Relaxed crystal structures

Cd3(CO3)2 (R-3c), relaxed in HSE06:
{"group": "R-3c", "cell": {"a": 7.259, "c": 21.956}, "sites": [["C", "12c", 0, 0, 0.132], ["Cd", "18e", 0.231, 0, 0.25], ["O", "36f", 0.536, 0.1331, 0.1997]]}

Ga2(CN2)3 (R-3c), relaxed in HSE06:
{"group": "R-3c", "cell": {"a": 5.625, "c": 27.722}, "sites": [["Ga", "12c", 0, 0, 0.164], ["C", "18e", 0.3093, 0, 0.25], ["N", "36f", 0.0013, 0.3921, 0.9593]]}

Sc2(CN2)3 (R-3c), relaxed in HSE06:
{"group": "R-3c", "cell": {"a": 5.987, "c": 28.815}, "sites": [["Sc", "12c", 0, 0, 0.1647], ["C", "18e", 0.3009, 0, 0.25], ["N", "36f", 0.0017, 0.4048, 0.957]]}

Ge2(CN2)3 (R-3c), relaxed in HSE06:
{"group": "R-3c", "cell": {"a": 9.027, "c": 21.603}, "sites": [["Ge", "12c", 0, 0, 0.0568], ["C", "18e", 0.4055, 0, 0.25], ["N", "36f", 0.1915, 0.1794, 0.0887]]}

Tl2(CN2)3 (R-3c), relaxed in HSE06:
{"group": "R-3c", "cell": {"a": 6.369, "c": 29.15}, "sites": [["Tl", "12c", 0, 0, 0.1615], ["C", "18e", 0.2954, 0, 0.25], ["N", "36f", 0.0097, 0.4094, 0.9565]]}

B2C3N6 (R-3c), relaxed in HSE06:
{"group": "R-3c", "cell": {"a": 8.39, "c": 22.787}, "sites": [["B", "12c", 0, 0, 0.0837], ["C", "18e", 0.4239, 0, 0.25], ["N", "36f", 0.4954, 0.1652, 0.2498]]}
